Relaxed point defects in SbTlO3 (P-31c)

Each is one defect in a periodic cell, named by the atoms that it adds and removes. Nearby atoms may have rearranged, and its site needn't be the most stable one. Unless it was free, the lattice is the bulk crystal's, which may come from another functional.

O in place of one Sb atom (O49Sb15Tl16, charge -2, atomic moments summing to 0.9 μB), loosely relaxed in r2SCAN+rVV10:
80
Lattice="10.6446 0 0 5.3223 9.2185 0 0 0 14.0462" pbc="T T T"
Tl 2.724 1.536 0.835
Tl 5.252 6.15 0.943
Tl 10.715 6.357 0.939
Tl 8.195 1.154 1.189
O 11.368 1.779 1.945
O 6.42 7.701 2.126
O 9.056 3.247 2.294
O 3.742 3.518 2.291
O 6.423 4.351 2.343
O 5.882 1.499 2.435
O 11.717 4.622 2.368
O 8.797 6.058 2.445
O 8.964 8.974 2.355
O 14.039 6.442 2.647
O 11.636 7.913 2.623
Sb 10.831 3.032 3.236
O 8.564 0.299 3.255
Sb 7.849 7.606 3.334
Sb 5.323 3.106 3.452
Sb 8.069 4.512 3.468
Sb 13.365 4.768 3.487
Sb 5.182 0 3.601
Sb 13.247 7.836 3.891
O 0.273 0.145 4.226
O 12.43 3.297 4.427
O 7.358 6.049 4.543
O 4.53 1.63 4.568
O 6.985 3.228 4.568
O 9.717 4.109 4.565
O 4.363 4.449 4.597
O 9.329 7.966 4.634
O 10.697 1.426 4.727
O 12.583 6.107 4.725
O 6.906 8.956 4.688
O 11.867 8.855 5.008
O 14.579 7.891 5.337
Tl 8.282 1.359 5.768
Tl 10.481 6.155 6.018
Tl 2.613 1.721 6.125
Tl 5.415 6.118 6.144
Tl 5.379 3.008 7.821
Tl 10.592 3.089 7.849
Tl 7.972 7.75 7.836
Tl 13.251 7.698 7.777
O 3.657 0.24 9.393
O 8.998 0.229 9.367
O 1.004 1.312 9.378
O 6.327 1.309 9.393
O 3.268 3.081 9.374
O 8.591 3.069 9.372
O 6.308 4.804 9.389
O 11.621 4.839 9.385
O 3.655 5.921 9.371
O 8.956 5.933 9.383
O 5.946 7.669 9.384
O 11.201 7.692 9.374
Sb 5.298 0.006 10.512
Sb 7.978 1.524 10.497
Sb 2.644 1.555 10.505
Sb 7.959 4.606 10.492
Sb 13.276 4.615 10.488
Sb 5.292 6.129 10.49
Sb 10.608 6.158 10.498
Sb 15.961 9.213 10.485
O 1.635 0.219 11.601
O 6.964 0.2 11.597
O 4.302 1.341 11.602
O 9.622 1.301 11.599
O 1.986 3.083 11.593
O 7.354 3.062 11.603
O 4.273 4.826 11.603
O 9.596 4.845 11.6
O 6.933 5.907 11.603
O 12.269 5.946 11.588
O 4.672 7.68 11.593
O 9.983 7.693 11.618
Tl 13.323 7.651 13.143
Tl 5.398 3.077 13.245
Tl 7.924 7.667 13.212
Tl 10.549 3.058 13.271

O in place of one Sb atom (O49Sb15Tl16, charge -4, atomic moments summing to 0.8 μB), loosely relaxed in r2SCAN+rVV10:
80
Lattice="10.6446 0 0 5.3223 9.2185 0 0 0 14.0462" pbc="T T T"
Tl 10.624 3.144 0.817
Tl 2.867 1.484 0.875
Tl 7.816 1.56 0.918
Tl 10.736 6.316 0.918
Tl 5.255 6.024 0.982
O 0.821 1.333 2.112
O 6.367 7.761 2.326
O 9.068 8.888 2.33
O 14.336 9.024 2.336
O 5.847 1.597 2.375
O 8.815 3.116 2.425
O 11.654 4.646 2.386
O 11.735 7.998 2.385
O 3.596 3.288 2.476
O 6.353 4.434 2.476
O 8.753 6.042 2.45
O 13.978 6.131 2.491
Sb 0.107 0.051 3.309
Sb 8.002 7.583 3.441
Sb 5.34 0.039 3.495
Sb 5.279 3.167 3.535
Sb 13.377 7.7 3.507
Sb 8.139 4.462 3.603
Sb 13.118 4.568 3.609
O 15.066 7.943 4.512
O 7.047 9.008 4.466
O 9.916 1.428 4.635
O 4.694 1.549 4.615
O 4.295 4.489 4.615
O 7.328 6.128 4.573
O 9.636 7.94 4.59
O 12.324 9.049 4.597
O 6.9 3.272 4.682
O 12.663 6.258 4.679
O 12.437 3.386 4.968
O 9.458 4.484 5.015
O 10.35 1.132 5.951
Tl 5.348 6.209 5.995
Tl 2.678 1.464 6.084
Tl 10.578 6.319 6.05
Tl 7.754 1.555 6.285
Tl 10.765 3.364 6.793
Tl 5.253 3.167 7.805
Tl 7.951 7.715 7.806
Tl 13.325 7.658 7.806
O 8.979 0.209 9.332
O 3.674 0.253 9.34
O 1.026 1.331 9.33
O 6.335 1.347 9.33
O 3.311 3.109 9.344
O 8.599 3.099 9.317
O 6.348 4.871 9.335
O 11.675 4.886 9.34
O 3.683 5.94 9.346
O 8.987 5.986 9.34
O 5.949 7.713 9.339
O 11.275 7.711 9.34
Sb 5.322 0.033 10.44
Sb 10.645 0.057 10.447
Sb 8.007 1.573 10.44
Sb 8.015 4.624 10.444
Sb 2.639 1.579 10.456
Sb 13.284 4.629 10.47
Sb 5.329 6.174 10.45
Sb 10.645 6.158 10.462
O 1.673 0.205 11.546
O 6.966 0.248 11.545
O 4.319 1.353 11.547
O 7.31 3.099 11.535
O 9.608 1.309 11.566
O 2.074 3.101 11.586
O 4.313 4.865 11.563
O 9.613 4.894 11.575
O 6.97 5.943 11.556
O 12.318 6.004 11.56
O 4.704 7.71 11.556
O 10.007 7.724 11.555
Tl 5.327 3.112 13.069
Tl 7.977 7.667 13.099
Tl 13.354 7.753 13.095

Tl in place of one O atom (O47Sb16Tl17, charge +1), loosely relaxed in r2SCAN+rVV10:
80
Lattice="10.6446 0 0 5.3223 9.2185 0 0 0 14.0462" pbc="T T T"
Tl 2.73 1.558 0.771
Tl 7.943 1.601 0.798
Tl 5.256 6.152 0.832
Tl 10.625 6.105 0.881
O 11.317 1.545 2.175
O 5.892 1.562 2.323
O 14.278 8.989 2.296
O 3.605 3.335 2.369
O 8.947 3.309 2.368
O 6.299 4.437 2.372
O 8.613 6.166 2.405
O 13.892 6.155 2.402
O 6.299 7.877 2.385
O 11.618 7.898 2.388
O 8.951 9.009 2.369
O 11.555 4.39 2.476
Sb 10.639 0.074 3.345
Sb 5.268 3.104 3.432
Sb 5.285 0.023 3.45
Sb 10.596 2.972 3.521
Sb 7.96 4.622 3.48
Sb 13.229 4.626 3.513
Sb 7.951 7.7 3.496
Sb 13.28 7.718 3.479
O 4.675 1.566 4.563
O 6.897 3.318 4.573
O 4.258 4.384 4.595
O 7.324 6.16 4.61
O 12.679 6.198 4.641
O 9.597 7.949 4.603
O 14.925 8.049 4.592
O 6.934 9.065 4.568
O 12.266 9.068 4.56
O 12.278 3.298 4.658
O 9.546 4.321 4.656
Tl 7.868 1.642 6.016
Tl 5.271 6.042 6.041
Tl 10.587 6.131 6.046
Tl 2.82 1.633 6.094
Tl 5.381 9.208 7.017
Tl 5.365 3.104 7.917
Tl 10.661 3.248 7.909
Tl 8.153 7.614 7.908
Tl 13.175 7.627 7.91
O 3.689 0.229 9.387
O 9.037 0.227 9.386
O 1.016 1.329 9.392
O 6.364 1.305 9.361
O 3.307 3.095 9.369
O 8.628 3.089 9.381
O 6.364 4.865 9.376
O 11.685 4.877 9.397
O 9.034 5.918 9.406
O 3.69 5.954 9.386
O 5.975 7.726 9.391
O 11.254 7.685 9.397
Sb 5.335 0.018 10.505
Sb 7.998 1.546 10.487
Sb 2.682 1.558 10.489
Sb 2.687 4.629 10.502
Sb 7.995 4.619 10.511
Sb 5.343 6.17 10.494
Sb 10.66 6.159 10.547
Sb 0.019 0.023 10.555
O 1.679 0.248 11.62
O 6.993 0.224 11.591
O 9.633 1.342 11.618
O 4.337 1.356 11.588
O 2.045 3.091 11.594
O 7.345 3.078 11.589
O 4.338 4.841 11.592
O 9.641 4.83 11.625
O 6.988 5.948 11.603
O 12.319 5.94 11.623
O 4.708 7.692 11.622
O 10.023 7.707 11.629
Tl 5.334 3.106 13.137
Tl 10.684 3.077 13.172
Tl 7.992 7.683 13.167
Tl 13.291 7.711 13.167

Tl in place of one O atom (O47Sb16Tl17, charge +3), loosely relaxed in r2SCAN+rVV10:
80
Lattice="10.6446 0 0 5.3223 9.2185 0 0 0 14.0462" pbc="T T T"
Tl 7.935 1.546 0.735
Tl 5.307 6.013 0.681
Tl 10.633 6.282 0.691
Tl 2.722 1.542 0.818
O 5.955 1.53 2.34
O 9.033 3.295 2.336
O 11.786 4.513 2.255
O 6.469 7.765 2.257
O 14.353 8.991 2.342
O 3.706 3.32 2.361
O 6.365 4.385 2.364
O 8.754 6.081 2.432
O 14.076 6.212 2.43
O 11.683 7.902 2.372
O 9.025 8.977 2.373
O 11.156 1.531 2.697
Sb 10.722 3.32 3.321
Sb 5.402 8.959 3.311
Sb 5.348 0.007 3.465
Sb 5.35 3.06 3.451
Sb 7.981 4.58 3.483
Sb 2.766 4.669 3.472
Sb 8.092 7.621 3.485
Sb 13.298 7.708 3.494
O 12.286 3.351 4.521
O 6.957 8.944 4.527
O 4.743 1.539 4.595
O 6.989 3.258 4.577
O 9.627 4.26 4.635
O 4.353 4.358 4.613
O 7.389 6.121 4.601
O 12.707 6.159 4.598
O 9.681 7.92 4.62
O 14.959 8.01 4.634
O 12.318 9.041 4.582
Tl 2.782 1.608 6.056
Tl 10.664 6.14 6.132
Tl 5.375 6.001 6.16
Tl 7.611 1.579 6.291
Tl 10.619 0.018 7.212
Tl 5.241 3.131 8.017
Tl 10.62 3.267 7.978
Tl 8.134 7.634 7.966
Tl 13.148 7.59 7.989
O 8.991 0.221 9.443
O 3.635 0.252 9.425
O 0.951 1.332 9.446
O 6.31 1.328 9.406
O 3.241 3.105 9.416
O 8.594 3.086 9.423
O 6.326 4.869 9.406
O 11.657 4.899 9.43
O 9 5.916 9.426
O 3.658 5.954 9.43
O 5.926 7.748 9.432
O 11.207 7.704 9.423
Sb 5.282 0.03 10.54
Sb 2.622 1.569 10.534
Sb 7.947 1.554 10.532
Sb 7.961 4.624 10.539
Sb 5.311 6.172 10.528
Sb 10.613 0.027 10.629
Sb 13.29 4.643 10.556
Sb 10.62 6.173 10.572
O 6.936 0.236 11.632
O 4.273 1.352 11.635
O 1.997 3.105 11.644
O 7.306 3.092 11.63
O 4.309 4.84 11.631
O 6.96 5.96 11.625
O 1.625 0.273 11.683
O 9.571 1.34 11.683
O 9.608 4.839 11.651
O 12.277 5.961 11.661
O 4.685 7.682 11.68
O 9.974 7.714 11.653
Tl 5.301 3.06 13.116
Tl 10.636 3.115 13.156
Tl 7.941 7.693 13.154
Tl 13.292 7.718 13.162

Tl in place of one O atom (O47Sb16Tl17, charge -1), loosely relaxed in r2SCAN+rVV10:
80
Lattice="10.6446 0 0 5.3223 9.2185 0 0 0 14.0462" pbc="T T T"
Tl 2.466 1.501 0.909
Tl 8.159 1.571 0.887
Tl 5.262 6.368 0.926
Tl 10.605 6.038 0.956
O 11.011 1.595 2.154
O 8.878 3.561 2.226
O 6.202 4.512 2.328
O 13.833 5.979 2.333
O 8.483 6.376 2.275
O 14.267 8.751 2.252
O 6.059 1.559 2.354
O 3.633 3.178 2.386
O 11.569 4.295 2.443
O 11.624 7.832 2.385
O 6.366 8.108 2.411
O 9.039 9.142 2.416
Sb 5.329 3.088 3.412
Sb 7.9 4.818 3.365
Sb 5.402 0.012 3.462
Sb 10.509 0.106 3.463
Sb 13.223 4.483 3.496
Sb 13.295 7.534 3.473
Sb 7.986 7.853 3.53
Sb 10.425 3.081 3.602
O 6.961 3.439 4.514
O 9.529 4.8 4.463
O 7.219 6.289 4.522
O 4.85 1.557 4.607
O 4.271 4.308 4.581
O 12.562 6.045 4.573
O 14.91 7.532 4.571
O 9.698 7.936 4.582
O 12.38 8.981 4.554
O 12.314 3.226 4.67
O 7.139 9.125 4.725
Tl 8.031 1.714 5.817
Tl 5.282 5.907 6.021
Tl 2.89 1.671 6.082
Tl 10.595 6.164 6.051
Tl 5.362 9.06 6.633
Tl 5.432 3.055 7.934
Tl 10.673 3.166 7.925
Tl 8.114 7.632 7.924
Tl 13.219 7.632 7.925
O 3.71 0.206 9.446
O 1.037 1.324 9.437
O 3.344 3.076 9.439
O 9.023 0.222 9.45
O 6.371 1.298 9.452
O 8.63 3.081 9.456
O 6.359 4.842 9.463
O 11.687 4.829 9.453
O 3.693 5.938 9.455
O 9.025 5.915 9.465
O 5.986 7.691 9.452
O 11.29 7.671 9.46
Sb 2.693 1.537 10.542
Sb 0.025 0.008 10.571
Sb 8.011 1.538 10.569
Sb 2.7 4.605 10.559
Sb 7.994 4.61 10.584
Sb 10.668 6.135 10.582
Sb 5.343 6.161 10.571
Sb 10.672 9.216 10.574
O 2.06 3.069 11.649
O 1.681 0.223 11.652
O 6.997 0.218 11.674
O 4.336 1.322 11.658
O 9.661 1.33 11.669
O 7.357 3.069 11.675
O 4.338 4.832 11.67
O 9.642 4.831 11.684
O 6.991 5.94 11.682
O 12.318 5.91 11.669
O 4.701 7.695 11.672
O 10.044 7.681 11.681
Tl 5.31 3.069 13.276
Tl 10.689 3.095 13.262
Tl 8.026 7.695 13.264
Tl 13.262 7.681 13.267

Tl in place of one O atom (O47Sb16Tl17, charge +2, atomic moments summing to 0.7 μB), loosely relaxed in r2SCAN+rVV10:
80
Lattice="10.6446 0 0 5.3223 9.2185 0 0 0 14.0462" pbc="T T T"
Tl 2.737 1.557 0.776
Tl 7.913 1.582 0.75
Tl 5.261 6.094 0.76
Tl 10.622 6.19 0.795
O 11.28 1.544 2.328
O 5.895 1.559 2.32
O 6.35 7.836 2.326
O 14.29 9.01 2.314
O 3.625 3.343 2.353
O 8.959 3.296 2.355
O 6.31 4.423 2.359
O 11.616 4.452 2.399
O 8.654 6.137 2.407
O 13.941 6.188 2.406
O 11.63 7.913 2.378
O 8.965 9.003 2.362
Sb 5.341 9.159 3.324
Sb 5.28 3.097 3.43
Sb 10.632 3.112 3.439
Sb 5.293 0.028 3.451
Sb 7.95 4.613 3.473
Sb 13.281 4.655 3.49
Sb 7.994 7.674 3.481
Sb 13.27 7.725 3.484
O 6.931 9.035 4.541
O 4.682 1.566 4.567
O 6.911 3.309 4.568
O 12.27 3.309 4.594
O 9.563 4.31 4.641
O 4.274 4.38 4.594
O 7.336 6.153 4.599
O 12.676 6.192 4.623
O 9.612 7.948 4.604
O 14.929 8.036 4.599
O 12.27 9.069 4.567
Tl 2.799 1.631 6.091
Tl 7.773 1.639 6.111
Tl 5.306 6.015 6.088
Tl 10.604 6.146 6.079
Tl 5.343 9.215 7.095
Tl 10.648 3.252 7.93
Tl 8.148 7.622 7.927
Tl 13.169 7.614 7.937
Tl 5.333 3.104 7.952
O 3.68 0.235 9.393
O 9.03 0.223 9.399
O 1.002 1.33 9.403
O 6.354 1.307 9.369
O 3.297 3.097 9.378
O 8.621 3.085 9.388
O 6.356 4.865 9.376
O 11.681 4.877 9.404
O 9.03 5.915 9.405
O 3.684 5.955 9.394
O 5.964 7.734 9.395
O 11.247 7.688 9.401
Sb 5.325 0.018 10.512
Sb 7.987 1.546 10.496
Sb 2.671 1.56 10.495
Sb 2.681 4.632 10.513
Sb 7.989 4.618 10.511
Sb 5.339 6.17 10.497
Sb 10.653 6.16 10.549
Sb 10.655 0.024 10.575
O 6.981 0.226 11.6
O 1.669 0.256 11.633
O 9.619 1.342 11.632
O 4.323 1.351 11.599
O 2.039 3.093 11.604
O 7.333 3.081 11.596
O 4.336 4.841 11.598
O 9.635 4.828 11.625
O 12.312 5.944 11.629
O 6.985 5.951 11.602
O 4.708 7.688 11.634
O 10.012 7.706 11.63
Tl 5.321 3.091 13.111
Tl 10.672 3.095 13.147
Tl 7.974 7.683 13.15
Tl 13.298 7.708 13.153

Sb in place of one O atom (O47Sb17Tl16, charge +1), loosely relaxed in r2SCAN+rVV10:
80
Lattice="10.6446 0 0 5.3223 9.2185 0 0 0 14.0462" pbc="T T T"
Tl 8.027 1.69 0.85
Tl 5.317 6.022 0.801
Tl 2.548 1.551 0.885
Tl 10.676 5.956 0.851
O 13.708 5.962 2.13
O 14.213 8.807 2.139
O 6.457 7.843 2.3
O 11.513 7.85 2.311
O 6.021 1.536 2.405
O 3.76 3.2 2.372
O 6.468 4.386 2.404
O 11.147 1.437 2.458
O 11.622 4.153 2.455
O 8.734 6.154 2.487
O 8.948 9.107 2.483
O 8.999 3.151 2.658
Sb 13.197 7.498 3.297
Sb 5.189 8.967 3.263
Sb 2.674 4.498 3.433
Sb 5.349 0.005 3.477
Sb 5.412 3.103 3.486
Sb 8.019 7.698 3.538
Sb 8.074 4.631 3.597
Sb 10.694 2.967 3.744
O 4.315 7.422 4.196
O 4.353 4.417 4.526
O 12.59 6.036 4.48
O 12.366 8.893 4.487
O 7.366 6.191 4.648
O 6.84 9.002 4.626
O 4.939 1.551 4.709
O 12.488 3.204 4.664
O 6.974 3.387 4.707
O 9.701 4.444 4.739
O 9.626 8.002 4.677
Sb 10.511 0.851 5.825
Tl 5.274 6.097 6.094
Tl 2.978 1.538 6.223
Tl 7.425 1.496 6.162
Tl 10.727 6.228 6.174
Tl 7.972 7.659 7.935
Tl 5.329 3.224 8.04
Tl 10.59 3.297 8.013
Tl 13.348 7.684 7.962
O 3.668 0.268 9.408
O 8.986 0.278 9.427
O 0.997 1.401 9.427
O 6.326 1.372 9.418
O 3.31 3.14 9.447
O 8.58 3.132 9.443
O 5.949 7.737 9.442
O 11.291 7.721 9.447
O 6.345 4.902 9.471
O 11.689 4.893 9.469
O 3.69 5.974 9.474
O 9.018 5.953 9.459
Sb 5.313 0.045 10.527
Sb 10.638 0.064 10.535
Sb 2.654 1.584 10.526
Sb 7.967 1.588 10.547
Sb 7.988 4.663 10.587
Sb 13.324 4.666 10.592
Sb 5.332 6.218 10.585
Sb 10.659 6.194 10.579
O 1.646 0.268 11.634
O 6.951 0.277 11.645
O 4.298 1.355 11.633
O 9.62 1.373 11.642
O 2.046 3.113 11.663
O 7.336 3.121 11.671
O 4.33 4.882 11.691
O 9.645 4.864 11.678
O 6.986 5.996 11.682
O 12.298 5.973 11.698
O 10.005 7.736 11.654
O 4.688 7.755 11.67
Tl 5.291 3.039 13.171
Tl 10.664 3.068 13.157
Tl 8.013 7.751 13.194
Tl 13.286 7.763 13.204

Sb in place of one O atom (O47Sb17Tl16, charge +3), loosely relaxed in r2SCAN+rVV10:
80
Lattice="10.6446 0 0 5.3223 9.2185 0 0 0 14.0462" pbc="T T T"
Tl 5.193 5.819 0.736
Tl 2.784 1.711 0.825
Tl 7.881 1.815 0.83
Tl 10.7 6.016 0.881
O 14.23 8.906 2.121
O 6.492 7.675 2.204
O 11.218 1.573 2.345
O 5.876 1.627 2.425
O 11.533 7.942 2.432
O 3.673 3.418 2.471
O 6.429 4.413 2.48
O 13.906 6.193 2.474
O 8.913 9.073 2.473
O 11.591 4.348 2.648
O 8.795 6.08 2.562
O 8.987 3.15 2.695
Sb 5.36 9.043 2.873
Sb 5.271 0.103 3.535
Sb 8.069 7.63 3.526
Sb 13.192 7.746 3.464
Sb 5.318 3.174 3.565
Sb 13.282 4.672 3.643
Sb 8.034 4.598 3.668
Sb 10.665 3.008 3.804
O 6.753 9.091 4.396
O 14.986 8.301 4.475
O 12.314 9.137 4.558
O 4.738 1.628 4.711
O 4.31 4.469 4.704
O 7.334 6.213 4.675
O 12.717 6.28 4.718
O 9.59 8.046 4.721
O 12.389 3.316 4.825
O 6.898 3.395 4.779
O 9.609 4.352 4.877
Sb 10.626 0.457 5.83
Tl 2.951 1.647 6.325
Tl 7.641 1.674 6.321
Tl 5.345 6.028 6.312
Tl 10.637 6.229 6.289
Tl 7.962 7.663 7.9
Tl 13.337 7.66 7.906
Tl 5.31 3.14 8.028
Tl 10.628 3.105 7.961
O 3.685 0.224 9.302
O 9.011 0.239 9.326
O 1.012 1.29 9.334
O 6.353 1.299 9.297
O 3.264 3.058 9.316
O 8.59 3.084 9.326
O 11.642 4.81 9.333
O 6.33 4.854 9.347
O 3.672 5.898 9.347
O 8.992 5.919 9.34
O 11.287 7.659 9.324
O 5.922 7.669 9.354
Sb 2.654 1.508 10.446
Sb 7.986 1.535 10.447
Sb 10.651 9.202 10.421
Sb 7.975 4.619 10.467
Sb 13.291 4.592 10.458
Sb 5.303 6.148 10.489
Sb 10.637 6.137 10.458
Sb 15.959 9.208 10.472
O 6.963 0.222 11.537
O 4.317 1.309 11.521
O 2.026 3.046 11.549
O 7.322 3.067 11.54
O 10.005 7.683 11.54
O 1.654 0.192 11.559
O 9.628 1.326 11.56
O 4.302 4.792 11.558
O 9.625 4.816 11.563
O 6.953 5.918 11.586
O 12.284 5.91 11.556
O 4.655 7.681 11.584
Tl 5.313 3 12.981
Tl 10.654 3.059 13.059
Tl 8.01 7.667 13.099
Tl 13.248 7.712 13.091

Sb in place of one O atom (O47Sb17Tl16, charge +5), loosely relaxed in r2SCAN+rVV10:
80
Lattice="10.6446 0 0 5.3223 9.2185 0 0 0 14.0462" pbc="T T T"
Tl 7.777 1.482 0.728
Tl 5.187 5.899 0.714
Tl 10.537 6.213 0.682
Tl 2.712 1.493 0.794
O 6.402 7.699 2.256
O 14.157 8.743 2.261
O 8.766 3.22 2.389
O 11.68 4.346 2.425
O 8.959 8.904 2.409
O 5.892 1.427 2.477
O 3.571 3.11 2.532
O 6.143 4.325 2.531
O 8.612 5.977 2.467
O 11.545 7.717 2.454
O 10.873 1.43 2.567
O 13.987 5.984 2.552
Sb 5.204 8.849 3.184
Sb 10.463 3.182 3.309
Sb 13.172 7.5 3.538
Sb 8.011 7.552 3.477
Sb 10.596 9.089 3.539
Sb 5.24 2.923 3.609
Sb 2.65 4.47 3.605
Sb 7.795 4.544 3.585
O 6.799 9.039 4.446
O 11.998 2.906 4.611
O 7.233 6.144 4.641
O 14.866 7.945 4.605
O 12.238 8.848 4.649
O 4.686 1.368 4.728
O 6.855 3.222 4.742
O 9.487 4.174 4.671
O 12.587 5.957 4.704
O 9.54 7.833 4.679
O 4.129 4.089 4.847
Sb 1.203 1.297 5.911
Tl 8.071 1.394 6.032
Tl 5.195 6.087 6.226
Tl 10.561 6.14 6.286
Tl 3.77 1.805 6.838
Tl 7.943 7.707 7.91
Tl 13.31 7.76 7.893
Tl 10.601 3.271 8.027
Tl 5.526 3.326 8.252
O 3.758 0.435 9.199
O 9.041 0.358 9.32
O 1.059 1.406 9.281
O 6.41 1.445 9.311
O 3.312 3.214 9.323
O 5.951 7.758 9.347
O 11.286 7.788 9.327
O 8.617 3.216 9.357
O 11.648 4.946 9.37
O 6.376 4.957 9.36
O 3.694 6.017 9.357
O 8.994 6.04 9.39
Sb 5.357 0.113 10.42
Sb 10.678 0.109 10.436
Sb 2.68 1.651 10.425
Sb 8.042 1.639 10.475
Sb 8.028 4.728 10.541
Sb 13.302 4.727 10.482
Sb 5.298 6.279 10.513
Sb 10.654 6.282 10.49
O 1.706 0.302 11.502
O 6.993 0.328 11.535
O 4.337 1.434 11.495
O 9.698 1.453 11.548
O 2.035 3.164 11.546
O 9.995 7.834 11.542
O 7.348 3.168 11.567
O 4.324 4.908 11.573
O 9.667 4.953 11.618
O 6.951 6.019 11.587
O 12.304 6.05 11.579
O 4.699 7.826 11.589
Tl 5.309 3.086 13.039
Tl 10.683 3.13 13.101
Tl 7.955 7.776 13.067
Tl 13.314 7.766 13.091

Sb in place of one O atom (O47Sb17Tl16, charge -1), loosely relaxed in r2SCAN+rVV10:
80
Lattice="10.6446 0 0 5.3223 9.2185 0 0 0 14.0462" pbc="T T T"
Tl 5.377 6.111 0.834
Tl 2.511 1.51 0.906
Tl 8.138 1.527 0.896
Tl 10.726 5.968 0.86
O 13.854 5.97 2.161
O 11.743 7.858 2.166
O 9.095 8.919 2.219
O 6.034 1.5 2.26
O 3.716 3.176 2.328
O 6.4 4.309 2.316
O 8.637 6.034 2.259
O 6.448 7.888 2.268
O 14.425 8.857 2.27
O 11.649 4.203 2.431
O 11.274 1.476 2.524
O 9.035 3.167 2.507
Sb 13.362 7.543 3.303
Sb 10.74 9.146 3.312
Sb 5.38 3.002 3.42
Sb 2.698 4.507 3.423
Sb 8.102 7.598 3.358
Sb 8.022 4.549 3.479
Sb 5.399 9.034 3.52
Sb 10.669 3.003 3.718
O 4.419 7.419 4.3
O 12.663 6.077 4.446
O 9.789 7.778 4.402
O 12.38 8.885 4.413
O 4.785 1.424 4.489
O 4.382 4.35 4.495
O 7.373 6.113 4.498
O 7.188 8.861 4.518
O 6.974 3.252 4.593
O 9.681 4.566 4.571
O 12.44 3.297 4.682
Sb 10.022 1.213 5.773
Tl 5.385 6.067 6.027
Tl 10.738 6.23 6.048
Tl 2.673 1.469 6.168
Tl 7.018 1.275 6.34
Tl 7.974 7.718 7.929
Tl 5.135 3.265 7.959
Tl 10.615 3.354 8
Tl 13.362 7.689 7.952
O 3.63 0.28 9.511
O 8.936 0.285 9.483
O 0.968 1.431 9.502
O 6.262 1.448 9.535
O 3.255 3.149 9.544
O 8.588 3.145 9.486
O 6.339 4.917 9.494
O 11.691 4.94 9.547
O 3.672 5.981 9.53
O 9.017 5.998 9.5
O 5.929 7.762 9.469
O 11.284 7.774 9.517
Sb 5.288 0.086 10.613
Sb 10.604 0.079 10.573
Sb 2.615 1.602 10.623
Sb 7.937 1.618 10.599
Sb 7.985 4.688 10.604
Sb 5.329 6.225 10.611
Sb 10.652 6.238 10.635
Sb 13.311 4.687 10.678
O 1.594 0.283 11.708
O 6.931 0.314 11.728
O 4.253 1.365 11.741
O 9.59 1.38 11.694
O 7.348 3.164 11.724
O 4.33 4.904 11.748
O 9.633 4.898 11.715
O 6.982 6.018 11.707
O 4.676 7.76 11.698
O 10.009 7.762 11.74
O 2.017 3.142 11.765
O 12.287 6.005 11.774
Tl 10.613 3.086 13.237
Tl 5.325 3.054 13.286
Tl 8.005 7.747 13.272
Tl 13.313 7.77 13.275

Sb in place of one O atom (O47Sb17Tl16, charge -3), loosely relaxed in r2SCAN+rVV10:
80
Lattice="10.6446 0 0 5.3223 9.2185 0 0 0 14.0462" pbc="T T T"
Tl 8.227 1.536 0.942
Tl 5.31 6.237 0.92
Tl 2.459 1.537 0.973
Tl 10.83 5.913 0.953
O 8.641 6.182 2.143
O 13.79 5.944 2.2
O 11.814 7.905 2.211
O 9.222 9.023 2.169
O 6.125 1.586 2.294
O 9.011 3.39 2.314
O 6.331 4.44 2.309
O 6.481 7.992 2.267
O 3.707 3.176 2.402
O 14.437 8.93 2.388
O 11.236 1.455 2.483
O 11.645 4.175 2.513
Sb 5.514 0.004 3.342
Sb 8.171 7.731 3.286
Sb 5.409 3.078 3.44
Sb 8.029 4.7 3.378
Sb 13.416 7.54 3.362
Sb 2.661 4.489 3.523
Sb 5.456 9.093 3.62
Sb 10.542 2.992 3.784
O 4.521 7.315 4.205
O 7.369 6.271 4.398
O 9.857 7.833 4.351
O 7.371 9.066 4.427
O 4.883 1.483 4.525
O 7.055 3.362 4.526
O 4.38 4.361 4.55
O 9.621 4.753 4.52
O 12.678 6.107 4.526
O 12.467 8.936 4.474
O 12.418 3.315 4.803
Tl 5.494 6.106 6.067
Tl 10.673 6.289 6.077
Tl 2.718 1.563 6.201
Tl 7.551 1.505 6.277
Sb 10.39 0.307 6.442
Tl 10.41 3.326 7.676
Tl 13.333 7.621 7.749
Tl 5.156 3.154 7.775
Tl 7.865 7.774 7.766
O 6.217 1.377 9.448
O 8.525 3.094 9.434
O 8.926 5.956 9.444
O 11.197 7.739 9.447
O 8.885 0.22 9.46
O 3.546 0.261 9.457
O 0.896 1.426 9.477
O 3.234 3.132 9.484
O 6.26 4.869 9.469
O 11.617 4.877 9.462
O 3.632 5.985 9.472
O 5.929 7.738 9.481
Sb 5.213 0.042 10.54
Sb 10.558 0.061 10.546
Sb 7.879 1.566 10.54
Sb 7.918 4.642 10.547
Sb 10.577 6.19 10.538
Sb 2.559 1.602 10.563
Sb 13.25 4.673 10.579
Sb 5.277 6.199 10.578
O 1.546 0.289 11.681
O 6.856 0.272 11.665
O 4.21 1.35 11.67
O 9.522 1.353 11.661
O 1.975 3.142 11.706
O 7.275 3.111 11.663
O 4.248 4.893 11.7
O 9.574 4.854 11.652
O 6.924 5.963 11.684
O 12.22 5.992 11.674
O 4.628 7.74 11.673
O 9.926 7.717 11.659
Tl 5.257 3.069 13.245
Tl 10.581 3.097 13.189
Tl 7.962 7.737 13.233
Tl 13.235 7.754 13.216
